Relaxed structures from a DFT study of Zn substituting for Si at the (112)[1-10] symmetric tilt grain boundary in C11b MoSi2

They can include metastable forms and reference structures, such as a clean host or a free molecule. Learned potentials proposed many of the starting structures, and made any amorphous part.

A periodic cell (Mo27Si53Zn), relaxed in r2SCAN:
81
Lattice="9.6053 0 0 0 9.6053 0 4.8027 4.8027 11.7272" pbc="T T T"
Si 1.578 1.582 1.294
Si 4.801 1.594 1.295
Si 8.023 1.582 1.294
Si 1.591 4.804 1.295
Si 4.801 4.804 1.289
Si 8.011 4.804 1.295
Si 1.578 8.026 1.294
Si 4.801 8.014 1.295
Si 8.023 8.026 1.294
Si 3.2 3.203 2.618
Si 6.401 3.204 2.618
Si 9.603 3.175 2.627
Si 3.2 6.405 2.618
Si 6.402 6.405 2.618
Si 9.604 6.432 2.627
Si 3.172 9.607 2.627
Si 6.43 9.607 2.627
Zn 9.604 9.607 2.589
Mo 1.637 1.64 3.941
Mo 7.965 1.64 3.941
Mo 4.801 4.804 3.909
Mo 8.005 4.804 3.91
Mo 11.202 4.804 3.91
Mo 1.636 7.968 3.941
Mo 4.801 8.008 3.91
Mo 7.966 7.969 3.941
Mo 4.801 11.205 3.909
Si 9.604 9.607 5.145
Si 3.197 3.2 5.201
Si 6.405 3.2 5.201
Si 9.603 3.202 5.202
Si 3.197 6.408 5.201
Si 6.405 6.408 5.201
Si 9.604 6.406 5.202
Si 3.199 9.607 5.202
Si 6.403 9.607 5.202
Si 4.801 4.804 6.529
Si 8.002 4.804 6.53
Si 11.206 4.804 6.53
Si 4.801 8.005 6.53
Si 8.006 8.009 6.525
Si 11.201 8.009 6.525
Si 4.801 11.208 6.53
Si 8.006 11.204 6.525
Si 11.201 11.204 6.525
Mo 6.402 3.203 7.819
Mo 9.604 3.204 7.824
Mo 12.806 3.203 7.819
Mo 6.402 6.405 7.819
Mo 9.604 6.403 7.824
Mo 12.806 6.404 7.819
Mo 6.401 9.606 7.824
Mo 9.604 9.606 7.813
Mo 12.807 9.606 7.824
Si 4.801 4.804 9.104
Si 8.003 4.804 9.108
Si 11.204 4.804 9.108
Si 4.801 8.006 9.108
Si 8.002 8.005 9.105
Si 11.205 8.005 9.105
Si 4.801 11.207 9.108
Si 8.002 11.208 9.106
Si 11.205 11.208 9.105
Si 6.402 6.405 10.437
Si 9.604 6.405 10.44
Si 12.805 6.405 10.437
Si 6.402 9.607 10.44
Si 9.604 9.607 10.438
Si 12.805 9.607 10.44
Si 6.402 12.808 10.437
Si 9.604 12.808 10.44
Si 12.805 12.808 10.437
Mo 4.801 4.804 11.664
Mo 8.008 4.804 11.723
Mo 11.199 4.804 11.723
Mo 4.801 8.011 11.723
Mo 8.003 8.006 11.726
Mo 11.204 8.007 11.726
Mo 4.801 11.202 11.723
Mo 8.003 11.207 11.726
Mo 11.204 11.207 11.726

A periodic cell (Mo56Si111Zn), relaxed in r2SCAN with the first 20 atoms held:
168
Lattice="9.056 0 0 4.528 9.0347 0 0 0 28.2001" pbc="T T T"
Mo 1.132 0.516 0
Mo 5.66 0.516 0
Mo 5.66 5.033 0
Mo 10.188 5.033 0
Si 3.396 4.014 1.13
Si 7.924 4.014 1.13
Si 7.924 8.532 1.13
Si 12.452 8.532 1.13
Si 5.66 2.734 1.343
Si 10.188 2.734 1.343
Si 5.66 7.251 1.343
Si 10.188 7.251 1.343
Si 5.66 2.734 26.857
Si 10.188 2.734 26.857
Si 5.66 7.251 26.857
Si 10.188 7.251 26.857
Si 3.396 4.014 27.07
Si 7.924 4.014 27.07
Si 7.924 8.532 27.07
Si 12.452 8.532 27.07
Mo 3.396 1.694 2.197
Mo 7.924 1.694 2.196
Mo 3.396 6.211 2.196
Mo 7.924 6.211 2.196
Si 1.132 0.558 2.749
Si 5.66 0.558 2.749
Si 5.66 5.075 2.749
Si 10.188 5.075 2.748
Si 3.396 3.957 3.558
Si 7.924 3.957 3.555
Si 7.924 8.474 3.555
Si 12.452 8.474 3.554
Mo 5.659 2.82 4.085
Mo 10.188 2.82 4.085
Mo 5.66 7.338 4.085
Mo 10.188 7.338 4.085
Si 3.396 1.701 4.745
Si 7.924 1.7 4.744
Si 3.396 6.217 4.743
Si 7.924 6.217 4.744
Si 1.132 0.553 5.412
Si 5.66 0.553 5.412
Si 5.66 5.068 5.413
Si 10.188 5.068 5.413
Mo 3.396 3.953 6.084
Mo 7.924 3.951 6.08
Mo 7.924 8.469 6.081
Mo 12.452 8.47 6.076
Si 5.658 2.83 6.711
Si 10.189 2.83 6.711
Si 5.66 7.346 6.705
Si 10.187 7.346 6.705
Si 3.396 1.687 7.396
Si 7.924 1.684 7.397
Si 3.396 6.202 7.393
Si 7.923 6.199 7.398
Mo 1.131 0.561 8
Mo 5.66 0.561 8
Mo 5.664 5.078 8.003
Mo 10.183 5.078 8.003
Si 3.395 3.972 8.731
Si 7.923 3.955 8.694
Si 7.923 8.477 8.697
Si 12.451 8.479 8.685
Si 5.642 2.809 9.377
Si 10.204 2.809 9.377
Si 5.663 7.331 9.357
Si 10.183 7.331 9.357
Mo 3.395 1.639 9.975
Mo 7.923 1.685 9.99
Mo 7.923 6.2 10.004
Mo 3.395 6.263 9.966
Si 1.128 0.552 10.546
Si 5.662 0.552 10.546
Si 5.628 5.067 10.542
Si 10.218 5.067 10.542
Si 12.451 8.466 11.348
Zn 3.395 3.995 11.377
Si 7.923 3.952 11.352
Si 7.923 8.47 11.357
Mo 5.715 2.779 11.922
Mo 10.13 2.779 11.922
Mo 5.665 7.327 11.903
Mo 10.181 7.327 11.903
Si 3.395 1.815 12.721
Si 7.923 1.773 12.759
Si 3.395 6.29 12.755
Si 7.923 6.281 12.753
Si 5.616 4.991 12.948
Si 10.229 4.991 12.948
Si 1.136 0.486 12.964
Si 5.653 0.486 12.964
Mo 7.922 3.995 14.122
Mo 7.922 8.503 14.109
Mo 12.45 8.499 14.11
Mo 3.394 3.989 14.18
Si 1.131 0.488 15.227
Si 5.657 0.488 15.227
Si 5.669 5.002 15.222
Si 10.175 5.003 15.222
Si 3.395 1.766 15.435
Si 7.922 1.772 15.434
Si 3.394 6.287 15.446
Si 7.922 6.289 15.433
Mo 5.66 2.809 16.311
Mo 10.185 2.809 16.311
Mo 5.659 7.329 16.306
Mo 10.185 7.329 16.306
Si 7.923 3.948 16.843
Si 3.395 3.951 16.843
Si 7.923 8.465 16.843
Si 12.45 8.465 16.844
Si 1.131 0.551 17.653
Si 5.659 0.551 17.653
Si 5.657 5.069 17.651
Si 10.188 5.069 17.651
Mo 3.395 1.685 18.199
Mo 7.923 1.685 18.201
Mo 3.395 6.205 18.205
Mo 7.923 6.204 18.2
Si 5.659 2.808 18.844
Si 10.187 2.808 18.844
Si 5.659 7.325 18.844
Si 10.186 7.325 18.844
Si 3.395 3.958 19.51
Si 7.923 3.958 19.509
Si 7.923 8.475 19.51
Si 12.451 8.475 19.51
Mo 1.131 0.557 20.193
Mo 5.658 0.557 20.193
Mo 5.659 5.074 20.192
Mo 10.187 5.074 20.192
Si 3.395 1.679 20.803
Si 7.923 1.679 20.803
Si 3.395 6.197 20.804
Si 7.923 6.197 20.802
Si 5.659 2.827 21.496
Si 10.187 2.827 21.496
Si 5.659 7.344 21.497
Si 10.187 7.344 21.497
Mo 3.395 3.949 22.115
Mo 7.923 3.948 22.115
Mo 7.923 8.466 22.115
Mo 12.451 8.466 22.115
Si 1.131 0.548 22.789
Si 5.659 0.548 22.789
Si 5.659 5.065 22.789
Si 10.187 5.065 22.789
Si 3.395 1.697 23.457
Si 7.923 1.697 23.457
Si 3.395 6.215 23.457
Si 7.923 6.215 23.457
Mo 5.659 2.818 24.111
Mo 10.187 2.818 24.111
Mo 5.659 7.335 24.111
Mo 10.187 7.335 24.111
Si 3.395 3.954 24.645
Si 7.923 3.954 24.645
Si 7.923 8.471 24.645
Si 12.451 8.471 24.645
Si 1.132 0.556 25.455
Si 5.66 0.556 25.455
Si 5.66 5.074 25.454
Si 10.188 5.074 25.454
Mo 3.396 1.692 26
Mo 7.924 1.692 26
Mo 3.396 6.21 26
Mo 7.924 6.21 26

A periodic cell (Mo56Si111Zn), relaxed in r2SCAN with the first 20 atoms held:
168
Lattice="9.056 0 0 4.528 9.0347 0 0 0 28.2001" pbc="T T T"
Mo 1.132 0.516 0
Mo 5.66 0.516 0
Mo 5.66 5.033 0
Mo 10.188 5.033 0
Si 3.396 4.014 1.13
Si 7.924 4.014 1.13
Si 7.924 8.532 1.13
Si 12.452 8.532 1.13
Si 5.66 2.734 1.343
Si 10.188 2.734 1.343
Si 5.66 7.251 1.343
Si 10.188 7.251 1.343
Si 5.66 2.734 26.857
Si 10.188 2.734 26.857
Si 5.66 7.251 26.857
Si 10.188 7.251 26.857
Si 3.396 4.014 27.07
Si 7.924 4.014 27.07
Si 7.924 8.532 27.07
Si 12.452 8.532 27.07
Mo 3.396 1.694 2.196
Mo 7.924 1.694 2.196
Mo 3.396 6.211 2.197
Mo 7.924 6.211 2.196
Si 1.132 0.558 2.747
Si 5.66 0.558 2.747
Si 5.66 5.075 2.747
Si 10.188 5.075 2.747
Si 3.395 3.957 3.554
Si 7.923 3.957 3.554
Si 7.923 8.474 3.554
Si 12.451 8.474 3.554
Mo 5.66 2.82 4.084
Mo 10.187 2.82 4.084
Mo 5.66 7.338 4.084
Mo 10.187 7.338 4.084
Si 3.395 1.7 4.742
Si 7.923 1.699 4.742
Si 3.395 6.217 4.743
Si 7.923 6.218 4.742
Si 1.132 0.551 5.411
Si 5.659 0.551 5.411
Si 5.659 5.069 5.411
Si 10.188 5.069 5.411
Mo 3.395 3.953 6.077
Mo 7.923 3.952 6.079
Mo 7.923 8.469 6.08
Mo 12.451 8.468 6.08
Si 5.658 2.83 6.702
Si 10.187 2.83 6.702
Si 5.659 7.346 6.705
Si 10.187 7.346 6.705
Si 3.395 1.688 7.397
Si 7.923 1.683 7.393
Si 3.395 6.2 7.4
Si 7.923 6.202 7.396
Mo 1.127 0.557 7.999
Mo 5.662 0.557 7.999
Mo 5.66 5.081 8
Mo 10.185 5.081 8
Si 3.395 3.961 8.699
Si 7.923 3.963 8.689
Si 7.923 8.478 8.693
Si 12.451 8.475 8.693
Si 5.661 2.815 9.347
Si 10.184 2.815 9.347
Si 5.659 7.332 9.362
Si 10.186 7.332 9.362
Mo 3.395 1.692 9.945
Mo 7.923 1.679 9.981
Mo 3.395 6.2 10.006
Mo 7.923 6.212 9.999
Si 1.143 0.566 10.549
Si 5.646 0.566 10.549
Si 5.656 5.068 10.545
Si 10.19 5.068 10.545
Si 7.922 3.957 11.339
Si 3.394 3.896 11.405
Si 7.922 8.495 11.392
Si 12.45 8.473 11.36
Mo 5.718 2.832 11.873
Mo 10.127 2.832 11.873
Mo 5.652 7.329 11.9
Mo 10.193 7.329 11.899
Si 7.922 1.77 12.748
Zn 3.394 1.768 12.802
Si 3.394 6.293 12.765
Si 7.922 6.285 12.751
Si 1.169 0.503 12.951
Si 5.619 0.503 12.951
Si 5.643 5.003 12.964
Si 10.201 5.003 12.964
Mo 7.922 3.99 14.109
Mo 12.45 8.511 14.109
Mo 3.394 4.053 14.167
Mo 7.922 8.453 14.151
Si 1.141 0.477 15.22
Si 5.647 0.477 15.221
Si 5.657 5.008 15.235
Si 10.187 5.008 15.235
Si 3.394 1.784 15.424
Si 7.922 1.77 15.434
Si 3.394 6.297 15.443
Si 7.922 6.28 15.444
Mo 5.661 2.809 16.311
Mo 10.184 2.809 16.311
Mo 5.656 7.328 16.317
Mo 10.189 7.328 16.317
Si 7.923 3.947 16.843
Si 3.394 3.952 16.846
Si 7.923 8.467 16.849
Si 12.451 8.468 16.845
Si 1.13 0.553 17.651
Si 5.66 0.553 17.651
Si 5.657 5.069 17.657
Si 10.188 5.069 17.657
Mo 3.395 1.688 18.205
Mo 7.923 1.686 18.204
Mo 3.395 6.206 18.214
Mo 7.923 6.204 18.205
Si 5.659 2.808 18.845
Si 10.186 2.808 18.845
Si 5.659 7.326 18.849
Si 10.187 7.326 18.849
Si 3.395 3.959 19.511
Si 7.923 3.957 19.512
Si 7.923 8.476 19.511
Si 12.451 8.476 19.511
Mo 1.131 0.558 20.196
Mo 5.658 0.558 20.196
Mo 5.66 5.074 20.197
Mo 10.186 5.074 20.197
Si 3.395 1.681 20.804
Si 7.923 1.68 20.805
Si 3.395 6.199 20.806
Si 7.923 6.198 20.805
Si 5.659 2.827 21.498
Si 10.187 2.827 21.498
Si 5.659 7.344 21.498
Si 10.187 7.344 21.498
Mo 3.395 3.949 22.118
Mo 7.923 3.949 22.118
Mo 7.923 8.467 22.118
Mo 12.451 8.467 22.119
Si 1.131 0.549 22.79
Si 5.659 0.549 22.79
Si 5.659 5.066 22.791
Si 10.187 5.066 22.791
Si 3.395 1.698 23.458
Si 7.923 1.698 23.458
Si 3.395 6.215 23.458
Si 7.923 6.215 23.458
Mo 5.659 2.818 24.114
Mo 10.187 2.818 24.114
Mo 5.659 7.336 24.114
Mo 10.187 7.336 24.114
Si 3.395 3.954 24.646
Si 7.923 3.954 24.646
Si 7.923 8.472 24.646
Si 12.451 8.472 24.646
Si 1.132 0.557 25.455
Si 5.66 0.557 25.455
Si 5.66 5.074 25.455
Si 10.188 5.074 25.455
Mo 3.396 1.693 26.002
Mo 7.924 1.693 26.001
Mo 3.396 6.21 26.002
Mo 7.924 6.21 26.002

A periodic cell (Mo56Si111Zn), relaxed in r2SCAN with the first 20 atoms held:
168
Lattice="9.056 0 0 4.528 9.0347 0 0 0 28.2001" pbc="T T T"
Mo 1.132 0.516 0
Mo 5.66 0.516 0
Mo 5.66 5.033 0
Mo 10.188 5.033 0
Si 3.396 4.014 1.13
Si 7.924 4.014 1.13
Si 7.924 8.532 1.13
Si 12.452 8.532 1.13
Si 5.66 2.734 1.343
Si 10.188 2.734 1.343
Si 5.66 7.251 1.343
Si 10.188 7.251 1.343
Si 5.66 2.734 26.857
Si 10.188 2.734 26.857
Si 5.66 7.251 26.857
Si 10.188 7.251 26.857
Si 3.396 4.014 27.07
Si 7.924 4.014 27.07
Si 7.924 8.532 27.07
Si 12.452 8.532 27.07
Mo 3.396 1.694 2.196
Mo 7.923 1.694 2.196
Mo 3.396 6.212 2.196
Mo 7.924 6.212 2.196
Si 1.132 0.559 2.75
Si 5.66 0.559 2.751
Si 5.66 5.076 2.75
Si 10.188 5.077 2.751
Si 3.395 3.958 3.556
Si 7.924 3.958 3.556
Si 7.923 8.475 3.557
Si 12.452 8.475 3.557
Mo 5.66 2.821 4.084
Mo 10.188 2.822 4.08
Mo 5.66 7.338 4.083
Mo 10.188 7.337 4.085
Si 3.395 1.701 4.745
Si 7.924 1.701 4.745
Si 3.396 6.218 4.746
Si 7.923 6.218 4.746
Si 1.131 0.557 5.413
Si 5.659 0.552 5.414
Si 5.659 5.071 5.415
Si 10.187 5.068 5.414
Mo 3.397 3.956 6.08
Mo 7.922 3.956 6.08
Mo 7.928 8.468 6.08
Mo 12.447 8.468 6.08
Si 5.659 2.831 6.707
Si 10.187 2.827 6.713
Si 5.659 7.347 6.707
Si 10.187 7.346 6.71
Si 3.395 1.688 7.4
Si 7.924 1.688 7.4
Si 3.396 6.206 7.404
Si 7.923 6.206 7.403
Mo 1.131 0.558 7.951
Mo 5.659 0.555 7.999
Mo 5.659 5.084 8.008
Mo 10.187 5.073 8.008
Si 3.39 3.958 8.693
Si 7.929 3.958 8.693
Si 7.902 8.494 8.71
Si 12.472 8.494 8.71
Si 5.659 2.821 9.357
Si 10.187 2.769 9.39
Si 5.659 7.335 9.38
Si 10.187 7.33 9.359
Mo 3.452 1.721 9.995
Mo 7.866 1.721 9.995
Mo 3.388 6.205 10.008
Mo 7.93 6.205 10.008
Zn 1.131 0.527 10.54
Si 5.659 0.553 10.542
Si 5.659 5.076 10.548
Si 10.187 5.058 10.543
Si 3.395 3.954 11.349
Si 7.922 3.954 11.349
Si 7.903 8.473 11.357
Si 12.47 8.474 11.357
Mo 5.659 2.813 11.913
Mo 10.186 2.857 11.935
Mo 5.659 7.278 11.937
Mo 10.187 7.334 11.906
Si 3.38 1.772 12.734
Si 7.937 1.772 12.734
Si 3.393 6.29 12.759
Si 7.924 6.29 12.759
Si 1.131 0.483 12.922
Si 5.658 0.495 12.963
Si 5.658 4.998 12.972
Si 10.186 5.025 12.971
Mo 3.395 3.985 14.116
Mo 7.921 3.985 14.116
Mo 7.926 8.501 14.121
Mo 12.445 8.501 14.121
Si 1.13 0.478 15.203
Si 5.658 0.481 15.226
Si 5.658 5.001 15.232
Si 10.186 5.001 15.23
Si 3.394 1.765 15.432
Si 7.923 1.766 15.432
Si 3.393 6.284 15.439
Si 7.924 6.284 15.439
Mo 5.659 2.807 16.307
Mo 10.187 2.806 16.303
Mo 5.659 7.326 16.307
Mo 10.187 7.324 16.309
Si 3.395 3.944 16.842
Si 7.922 3.944 16.842
Si 7.922 8.463 16.842
Si 12.451 8.463 16.842
Si 1.131 0.549 17.642
Si 5.659 0.548 17.652
Si 5.659 5.066 17.655
Si 10.187 5.065 17.653
Mo 3.395 1.683 18.198
Mo 7.923 1.683 18.198
Mo 3.395 6.2 18.199
Mo 7.923 6.2 18.199
Si 5.659 2.805 18.843
Si 10.187 2.803 18.841
Si 5.659 7.324 18.842
Si 10.187 7.322 18.845
Si 3.395 3.955 19.509
Si 7.923 3.955 19.509
Si 7.923 8.473 19.508
Si 12.451 8.473 19.508
Mo 1.131 0.554 20.189
Mo 5.659 0.554 20.191
Mo 5.659 5.072 20.192
Mo 10.187 5.071 20.191
Si 3.395 1.677 20.801
Si 7.923 1.677 20.801
Si 3.395 6.195 20.802
Si 7.923 6.195 20.802
Si 5.659 2.824 21.496
Si 10.187 2.824 21.495
Si 5.659 7.342 21.495
Si 10.187 7.342 21.496
Mo 3.395 3.946 22.114
Mo 7.923 3.946 22.114
Mo 7.923 8.464 22.114
Mo 12.451 8.464 22.114
Si 1.131 0.546 22.787
Si 5.659 0.546 22.788
Si 5.659 5.063 22.788
Si 10.187 5.063 22.788
Si 3.395 1.696 23.456
Si 7.923 1.696 23.456
Si 3.395 6.213 23.456
Si 7.923 6.213 23.456
Mo 5.659 2.817 24.11
Mo 10.187 2.817 24.11
Mo 5.66 7.334 24.11
Mo 10.188 7.334 24.11
Si 3.395 3.953 24.644
Si 7.924 3.953 24.644
Si 7.923 8.47 24.645
Si 12.452 8.47 24.644
Si 1.132 0.556 25.454
Si 5.66 0.556 25.455
Si 5.66 5.073 25.454
Si 10.188 5.073 25.455
Mo 3.396 1.692 25.998
Mo 7.924 1.692 25.998
Mo 3.396 6.209 25.998
Mo 7.924 6.209 25.998

A periodic cell (Mo56Si111Zn), relaxed in r2SCAN with the first 20 atoms held:
168
Lattice="9.056 0 0 4.528 9.0347 0 0 0 28.2001" pbc="T T T"
Mo 1.132 0.516 0
Mo 5.66 0.516 0
Mo 5.66 5.033 0
Mo 10.188 5.033 0
Si 3.396 4.014 1.13
Si 7.924 4.014 1.13
Si 7.924 8.532 1.13
Si 12.452 8.532 1.13
Si 5.66 2.734 1.343
Si 10.188 2.734 1.343
Si 5.66 7.251 1.343
Si 10.188 7.251 1.343
Si 5.66 2.734 26.857
Si 10.188 2.734 26.857
Si 5.66 7.251 26.857
Si 10.188 7.251 26.857
Si 3.396 4.014 27.07
Si 7.924 4.014 27.07
Si 7.924 8.532 27.07
Si 12.452 8.532 27.07
Mo 3.395 1.694 2.198
Mo 7.924 1.694 2.198
Mo 3.396 6.212 2.198
Mo 7.924 6.212 2.198
Si 1.131 0.56 2.748
Si 5.66 0.56 2.748
Si 5.66 5.077 2.748
Si 10.188 5.077 2.748
Si 3.395 3.959 3.555
Si 7.923 3.959 3.555
Si 7.923 8.476 3.556
Si 12.451 8.476 3.556
Mo 5.659 2.823 4.087
Mo 10.187 2.823 4.087
Mo 5.659 7.34 4.087
Mo 10.187 7.34 4.087
Si 3.395 1.702 4.744
Si 7.923 1.702 4.744
Si 3.395 6.221 4.744
Si 7.923 6.221 4.744
Si 1.131 0.555 5.415
Si 5.659 0.554 5.413
Si 5.659 5.073 5.412
Si 10.187 5.073 5.41
Mo 3.395 3.956 6.083
Mo 7.922 3.956 6.083
Mo 7.922 8.474 6.084
Mo 12.452 8.474 6.084
Si 5.659 2.833 6.706
Si 10.187 2.834 6.705
Si 5.659 7.352 6.707
Si 10.187 7.353 6.707
Si 3.396 1.688 7.399
Si 7.922 1.688 7.399
Si 3.394 6.208 7.398
Si 7.924 6.208 7.398
Mo 1.131 0.566 8.013
Mo 5.659 0.565 8.004
Mo 5.659 5.083 8.004
Mo 10.187 5.085 7.997
Si 3.395 3.969 8.694
Si 7.922 3.969 8.694
Si 7.923 8.486 8.704
Si 12.45 8.486 8.704
Si 10.186 2.823 9.349
Si 5.658 2.82 9.359
Si 5.659 7.335 9.355
Si 10.187 7.335 9.362
Mo 3.401 1.699 9.999
Mo 7.916 1.699 9.999
Mo 3.39 6.214 9.994
Mo 7.927 6.214 9.994
Si 5.658 0.554 10.547
Si 10.187 5.08 10.542
Si 1.131 0.573 10.568
Si 5.659 5.089 10.551
Si 3.395 3.962 11.357
Si 7.922 3.962 11.357
Si 7.896 8.484 11.402
Si 12.477 8.484 11.402
Mo 5.658 2.814 11.896
Mo 10.186 2.887 11.861
Mo 5.658 7.266 11.867
Mo 10.186 7.339 11.901
Si 3.366 1.773 12.752
Si 7.95 1.773 12.753
Si 3.401 6.301 12.76
Si 7.915 6.3 12.76
Zn 1.13 0.534 12.954
Si 5.658 0.497 12.965
Si 5.658 5.003 12.965
Si 10.186 5.037 12.965
Mo 3.394 3.983 14.115
Mo 7.922 3.983 14.115
Mo 7.979 8.494 14.146
Mo 12.392 8.494 14.146
Si 1.13 0.444 15.191
Si 5.658 0.472 15.234
Si 5.658 4.993 15.23
Si 10.186 4.992 15.227
Si 3.383 1.754 15.426
Si 7.934 1.754 15.426
Si 3.389 6.28 15.443
Si 7.928 6.28 15.443
Mo 5.659 2.805 16.311
Mo 10.187 2.798 16.298
Mo 5.659 7.311 16.315
Mo 10.187 7.313 16.314
Si 3.397 3.935 16.844
Si 7.92 3.935 16.844
Si 7.923 8.46 16.84
Si 12.45 8.46 16.84
Si 1.131 0.544 17.635
Si 5.659 0.544 17.653
Si 5.659 5.061 17.654
Si 10.187 5.059 17.651
Mo 3.394 1.679 18.204
Mo 7.923 1.679 18.204
Mo 3.394 6.194 18.205
Mo 7.924 6.194 18.204
Si 5.659 2.801 18.844
Si 10.187 2.798 18.839
Si 5.659 7.319 18.844
Si 10.187 7.317 18.846
Si 3.394 3.95 19.508
Si 7.924 3.95 19.508
Si 7.922 8.468 19.508
Si 12.452 8.468 19.508
Mo 1.131 0.55 20.191
Mo 5.659 0.55 20.194
Mo 5.659 5.068 20.195
Mo 10.187 5.067 20.194
Si 3.395 1.674 20.801
Si 7.923 1.674 20.801
Si 3.395 6.191 20.804
Si 7.923 6.191 20.804
Si 5.659 2.821 21.497
Si 10.187 2.82 21.495
Si 5.659 7.339 21.495
Si 10.187 7.338 21.496
Mo 3.395 3.944 22.116
Mo 7.923 3.944 22.116
Mo 7.923 8.461 22.116
Mo 12.451 8.461 22.116
Si 1.131 0.544 22.787
Si 5.659 0.544 22.789
Si 5.659 5.062 22.789
Si 10.187 5.061 22.788
Si 3.395 1.694 23.456
Si 7.923 1.694 23.456
Si 3.395 6.212 23.457
Si 7.923 6.212 23.457
Mo 5.659 2.815 24.112
Mo 10.187 2.815 24.111
Mo 5.659 7.333 24.112
Mo 10.187 7.332 24.113
Si 3.395 3.952 24.645
Si 7.923 3.952 24.645
Si 7.923 8.469 24.645
Si 12.452 8.469 24.645
Si 1.132 0.555 25.453
Si 5.66 0.555 25.454
Si 5.66 5.072 25.454
Si 10.188 5.072 25.453
Mo 3.396 1.691 26
Mo 7.924 1.691 26
Mo 3.396 6.208 26.001
Mo 7.924 6.208 26.001

A periodic cell (Mo56Si111Zn), relaxed in r2SCAN with the first 20 atoms held:
168
Lattice="9.056 0 0 4.528 9.0347 0 0 0 28.2001" pbc="T T T"
Mo 1.132 0.516 0
Mo 5.66 0.516 0
Mo 5.66 5.033 0
Mo 10.188 5.033 0
Si 3.396 4.014 1.13
Si 7.924 4.014 1.13
Si 7.924 8.532 1.13
Si 12.452 8.532 1.13
Si 5.66 2.734 1.343
Si 10.188 2.734 1.343
Si 5.66 7.251 1.343
Si 10.188 7.251 1.343
Si 5.66 2.734 26.857
Si 10.188 2.734 26.857
Si 5.66 7.251 26.857
Si 10.188 7.251 26.857
Si 3.396 4.014 27.07
Si 7.924 4.014 27.07
Si 7.924 8.532 27.07
Si 12.452 8.532 27.07
Mo 3.396 1.693 2.201
Mo 7.924 1.693 2.201
Mo 3.396 6.211 2.2
Mo 7.924 6.211 2.2
Si 5.66 0.558 2.748
Si 10.188 5.075 2.748
Si 1.132 0.558 2.752
Si 5.66 5.076 2.75
Si 3.396 3.956 3.557
Si 7.923 3.956 3.557
Si 7.923 8.474 3.558
Si 12.453 8.474 3.559
Mo 5.66 2.821 4.089
Mo 10.188 2.82 4.09
Mo 5.66 7.338 4.091
Mo 10.188 7.338 4.089
Si 3.395 1.7 4.747
Si 7.924 1.7 4.747
Si 3.396 6.218 4.746
Si 7.923 6.218 4.746
Si 1.132 0.552 5.429
Si 5.66 0.551 5.415
Si 5.66 5.07 5.417
Si 10.188 5.069 5.412
Mo 3.395 3.951 6.086
Mo 7.924 3.951 6.086
Mo 7.922 8.471 6.088
Mo 12.453 8.471 6.088
Si 5.66 2.831 6.708
Si 10.188 2.829 6.707
Si 10.188 7.349 6.706
Si 5.66 7.35 6.711
Si 3.395 1.681 7.403
Si 7.924 1.681 7.403
Si 3.396 6.205 7.401
Si 7.923 6.205 7.401
Mo 1.131 0.561 8.036
Mo 5.659 0.56 8.006
Mo 5.66 5.078 8.009
Mo 10.188 5.08 7.999
Si 3.396 3.964 8.694
Si 7.923 3.964 8.694
Si 7.918 8.485 8.711
Si 12.457 8.485 8.711
Si 10.187 2.797 9.335
Si 5.659 2.813 9.363
Si 5.66 7.349 9.36
Si 10.187 7.327 9.352
Mo 3.398 1.688 10.011
Mo 7.921 1.688 10.011
Mo 3.398 6.212 9.999
Mo 7.921 6.212 10
Si 5.659 0.542 10.542
Si 10.188 5.071 10.534
Si 5.659 5.088 10.561
Si 1.131 0.576 10.725
Si 3.399 3.951 11.348
Si 7.919 3.951 11.348
Si 7.901 8.473 11.388
Si 12.474 8.473 11.388
Mo 10.187 2.894 11.84
Mo 5.659 2.808 11.891
Mo 5.659 7.279 11.905
Mo 10.187 7.323 11.889
Si 3.359 1.719 12.717
Si 7.958 1.719 12.716
Si 3.366 6.251 12.738
Si 7.952 6.251 12.738
Si 5.659 0.495 12.959
Si 5.659 4.991 12.969
Si 10.187 5.024 12.966
Zn 1.128 1.786 14.1
Mo 3.361 3.961 14.1
Mo 7.956 3.961 14.1
Si 5.659 8.446 14.1
Mo 8.07 8.416 14.1
Mo 12.304 8.416 14.1
Si 5.658 0.496 15.242
Si 5.658 4.991 15.231
Si 10.186 5.025 15.234
Si 3.358 1.719 15.483
Si 7.957 1.719 15.484
Si 3.365 6.251 15.462
Si 7.952 6.251 15.462
Mo 5.658 2.809 16.309
Mo 5.658 7.28 16.295
Mo 10.187 7.323 16.311
Mo 10.186 2.894 16.36
Si 7.9 8.474 16.813
Si 12.473 8.474 16.813
Si 3.398 3.952 16.852
Si 7.918 3.952 16.852
Si 1.13 0.576 17.475
Si 5.659 5.088 17.639
Si 5.658 0.543 17.659
Si 10.187 5.072 17.666
Mo 3.397 1.689 18.189
Mo 7.92 1.689 18.189
Mo 3.397 6.212 18.201
Mo 7.92 6.212 18.2
Si 5.658 2.814 18.838
Si 5.659 7.35 18.84
Si 10.187 7.328 18.848
Si 10.186 2.797 18.865
Si 3.395 3.965 19.506
Si 7.921 3.965 19.506
Si 7.917 8.485 19.489
Si 12.456 8.485 19.489
Mo 1.131 0.561 20.164
Mo 5.659 0.561 20.194
Mo 5.659 5.079 20.191
Mo 10.187 5.081 20.201
Si 3.394 1.682 20.797
Si 7.923 1.682 20.797
Si 3.395 6.206 20.799
Si 7.922 6.206 20.799
Si 5.659 2.831 21.492
Si 10.187 2.829 21.493
Si 10.187 7.35 21.494
Si 5.659 7.351 21.489
Mo 3.394 3.952 22.114
Mo 7.923 3.952 22.114
Mo 7.921 8.471 22.112
Mo 12.452 8.471 22.112
Si 1.131 0.553 22.771
Si 5.659 0.552 22.785
Si 5.659 5.07 22.783
Si 10.187 5.07 22.788
Si 3.395 1.701 23.453
Si 7.923 1.701 23.453
Si 3.395 6.219 23.454
Si 7.923 6.219 23.454
Mo 5.659 2.821 24.111
Mo 10.187 2.82 24.109
Mo 5.659 7.339 24.109
Mo 10.187 7.338 24.111
Si 3.395 3.957 24.643
Si 7.923 3.957 24.643
Si 7.922 8.474 24.642
Si 12.452 8.474 24.642
Si 1.131 0.559 25.448
Si 5.66 5.077 25.45
Si 5.659 0.559 25.451
Si 10.187 5.076 25.452
Mo 3.395 1.693 25.999
Mo 7.924 1.694 25.999
Mo 3.395 6.211 26
Mo 7.924 6.211 26
